Relaxed surfaces of LaWN3 (C2/c)

Miller indices refer to the conventional cell with roughly a = 10.8 Å, b = 10.1 Å, c = 6.3 Å, beta = 107.7°. A slab's termination, or an adsorbate's site, needn't be the most stable one. Unless it was free, the lattice is the bulk crystal's, which may come from another functional.

A (110) slab (8 La, 24 N and 8 W atoms), relaxed in r2SCAN:
40
Lattice="6.3329 0 0 1.6912 7.2352 0 0 0 30.0491" pbc="T T F"
N 0.71 1.469 7.968
La 1.57 6.576 8.49
N 6.808 4.383 8.714
W 0.865 2.674 9.26
N 5.896 7.166 9.479
N 2.604 2.534 10.171
La 5.099 5.062 10.378
W 4.099 1.43 10.534
N 5.798 2.408 10.572
N 2.754 6.125 10.583
N 3.661 0.848 12.177
W 2.298 5.679 12.264
N 6.872 4.817 12.393
La 1.541 2.132 12.675
N 3.776 4.579 12.755
N 2.261 7.161 13.331
W 5.48 4.447 13.671
N 5.882 2.789 14.196
La 4.742 0.669 14.343
N 2.537 1.628 14.966
N 5.487 5.607 15.083
La 3.282 6.566 15.706
N 2.142 4.446 15.853
W 2.544 2.789 16.378
N 5.763 0.075 16.718
N 4.248 2.657 17.295
La 6.483 5.104 17.374
N 1.152 2.419 17.656
W 5.726 1.556 17.785
N 4.363 6.388 17.872
N 5.271 1.111 19.466
N 2.226 4.827 19.477
W 3.926 5.806 19.515
La 2.925 2.174 19.671
N 5.421 4.701 19.878
N 2.128 0.069 20.57
W 7.159 4.561 20.789
N 1.216 2.852 21.335
La 6.454 0.66 21.559
N 7.314 5.767 22.081

A (110) slab (8 La, 24 N and 8 W atoms), relaxed in r2SCAN with the first 16 atoms held:
40
Lattice="6.3329 0 0 1.6912 7.2352 0 0 0 28.5313" pbc="T T F"
N 6.808 4.297 11.563
W 0.887 2.648 12.115
N 5.739 7.168 12.285
La 4.75 4.906 12.891
N 2.611 2.58 13.022
N 5.777 2.294 13.313
W 4.053 1.389 13.396
N 2.691 6.245 13.477
N 3.641 0.865 15.054
W 2.28 5.721 15.135
N 6.888 4.815 15.219
N 3.722 4.53 15.509
La 1.583 2.204 15.64
N 2.285 7.177 16.246
W 5.446 4.462 16.416
N 5.858 2.813 16.969
N 5.717 0.221 6.787
N 5.145 5.35 7.941
W 6.941 6.164 7.911
La 6.064 2.055 8.321
N 1.999 4.925 8.291
W 3.746 4.606 8.954
N 4.01 2.788 9.12
N 5.206 0.054 9.364
La 3.083 0.602 10.113
N 0.917 1.563 10.641
N 3.815 5.458 10.604
La 1.638 6.346 11.283
La 4.695 0.764 17.249
N 2.518 1.652 17.927
N 5.416 5.547 17.89
La 3.249 6.508 18.419
N 7.459 7.056 19.168
N 2.323 4.322 19.412
W 2.586 2.504 19.577
N 4.334 2.185 20.24
La 6.602 5.055 20.21
W 5.724 0.946 20.621
N 1.188 1.76 20.59
N 6.949 6.889 21.744

A (010) slab (12 La, 36 N and 12 W atoms), relaxed in r2SCAN:
60
Lattice="6.3329 0 0 -2.9504 10.3204 0 0 0 30.6788" pbc="T T F"
N 1.981 3.827 7.992
N -1.765 6.493 7.992
La 0.108 5.16 8.679
N 2.733 1.259 9.275
N -2.517 9.061 9.275
La 4.75 0 9.37
W 2.632 3.069 9.45
W 3.917 7.251 9.45
N 4.465 3.697 9.998
N 2.083 6.624 9.998
N 1.188 3.58 10.649
N -0.972 6.741 10.649
La 1.583 0 11.129
W -0.565 2.998 11.206
W 0.781 7.322 11.206
N 5.703 1.152 11.273
N 0.846 9.168 11.273
La 3.274 5.16 12.257
N -1.047 3.712 12.776
N 1.263 6.608 12.776
N 2.671 1.333 12.904
N -2.455 8.988 12.904
La 4.75 0 13.385
N 2.28 3.964 14.227
N 4.269 6.357 14.227
W 2.281 2.135 14.447
La 0.108 5.16 14.386
W -2.065 8.185 14.447
N 0.566 1.543 15.148
N -0.35 8.778 15.148
N 3.732 1.543 15.531
N 2.817 8.778 15.531
W 5.448 2.135 16.231
W 1.101 8.185 16.231
La 3.274 5.16 16.293
N -0.886 3.964 16.452
N 1.102 6.357 16.452
La 1.583 0 17.294
N 5.837 1.333 17.775
N 0.712 8.988 17.775
N 2.12 3.712 17.903
N 4.429 6.608 17.903
La 0.108 5.16 18.422
N 2.536 1.152 19.406
N -2.32 9.168 19.406
W 2.602 2.998 19.473
W 3.947 7.322 19.473
La 4.75 0 19.55
N 4.355 3.58 20.03
N 2.194 6.741 20.03
N 1.299 3.697 20.681
N -1.083 6.624 20.681
W -0.535 3.069 21.229
W 0.751 7.251 21.229
La 1.583 0 21.308
N 5.9 1.259 21.404
N 0.649 9.061 21.404
La 3.274 5.16 21.999
N 5.147 3.827 22.686
N 1.401 6.493 22.686

A (100) slab (12 La, 36 N and 12 W atoms), relaxed in r2SCAN:
60
Lattice="6.3329 0 0 0 10.1432 0 0 0 31.1206" pbc="T T F"
La 4.47 1.053 8.057
La 5.105 6.979 8.918
N 2.728 7.177 9.032
N 5.529 9.314 9.002
N 2.574 1.177 9.116
N 5.725 2.286 9.364
N 3.876 4.717 9.633
N 0.443 5.216 9.598
W 2.288 5.74 9.972
W 5.501 3.888 10.139
W 5.648 9.479 10.82
W 2.487 0.963 10.907
N 5.323 7.747 11.27
N 1.014 10.055 11.519
N 4.152 0.205 11.594
N 2.136 2.521 11.738
N 2.318 6.204 11.755
N 5.496 3.779 11.962
La 0.113 6.041 12.81
La 3.325 4.123 13.029
La 3.227 8.22 12.957
La 0.219 1.943 13.271
N 1.123 4.123 14.143
N 4.327 6.305 14.141
N 1.185 7.64 14.295
N 4.335 2.424 14.53
N 5.402 9.888 14.545
N 2.182 0.146 14.602
W 3.935 0.803 15.166
W 0.754 9.152 15.157
W 1.138 4.269 15.954
W 4.32 6.063 15.963
N 2.892 4.926 16.518
N 0.739 2.648 16.591
N 6.005 5.327 16.575
N 3.889 7.574 16.825
N 3.95 0.949 16.978
N 0.747 8.91 16.98
La 4.855 3.129 17.849
La 1.749 0.949 18.092
La 1.846 6.995 18.163
La 4.96 9.174 18.31
N 5.911 1.293 19.158
N 2.938 2.551 19.382
N 2.756 9.011 19.365
N 0.922 4.867 19.527
N 4.06 5.16 19.602
N 6.084 7.468 19.851
W 2.586 4.109 20.214
W 5.758 5.736 20.3
W 5.906 1.184 20.982
W 2.785 9.475 21.148
N 1.198 0.354 21.488
N 4.631 9.998 21.523
N 5.682 2.786 21.757
N 2.5 3.895 22.004
N 5.878 5.9 22.118
N 2.346 8.038 22.089
La 6.302 8.236 22.203
La 0.604 4.019 23.064

A (22-1) slab (12 La, 36 N and 12 W atoms), relaxed in r2SCAN:
60
Lattice="7.4303 0 0 -2.3759 12.9285 0 0 0 25.051" pbc="T T F"
N 0.874 3.538 7.883
N 2.72 1.124 8.275
W 0.947 12.319 8.323
N 4.18 4.567 8.404
N -0.742 6.383 8.589
N 1.814 8.164 8.668
N 4.503 9.526 8.691
La 1.661 5.628 8.887
La -0.577 8.639 8.867
W 1.354 2.313 9.033
N 2.465 12.521 9.181
N -0.136 11.269 9.318
W 5.214 5.599 9.446
La 4.785 11.809 9.369
La 4.979 2.342 9.475
N -0.114 1.325 9.57
W 3.266 8.602 9.66
N 3.956 6.937 10.221
N 2.015 3.374 10.486
N 5.872 4.324 10.581
N -0.637 8.587 11.285
N 2.813 9.592 11.291
N 1.211 6.162 11.719
N 5.119 11.545 11.763
N 5.297 1.693 11.86
N 2.668 0.362 12.071
W 1.797 4.382 12.11
La 0.383 1.151 12.165
La 0.127 10.795 12.156
W -0.087 7.369 12.486
W 3.699 10.67 12.565
W 4.192 0.729 12.941
La 5.606 3.96 12.886
La 3.486 7.244 12.895
N 3.321 4.749 12.98
N 0.691 3.418 13.191
N 5.924 6.494 13.288
N 2.402 11.878 13.332
N 0.8 8.447 13.76
N 4.25 9.452 13.766
N 0.117 0.787 14.47
N 3.974 1.737 14.565
N -0.343 11.102 14.83
W 0.347 9.438 15.391
N 6.103 3.786 15.481
La 1.01 2.769 15.576
W -1.602 12.441 15.605
La 6.258 6.231 15.682
N 3.749 6.77 15.733
N 1.148 5.518 15.87
W 4.635 2.798 16.018
La 4.189 9.401 16.184
La 1.952 12.411 16.164
N -0.891 8.513 16.36
N 1.799 9.875 16.383
N 4.355 11.656 16.462
N 1.808 0.544 16.647
W 2.665 5.72 16.728
N 3.269 3.987 16.776
N 5.114 1.573 17.168
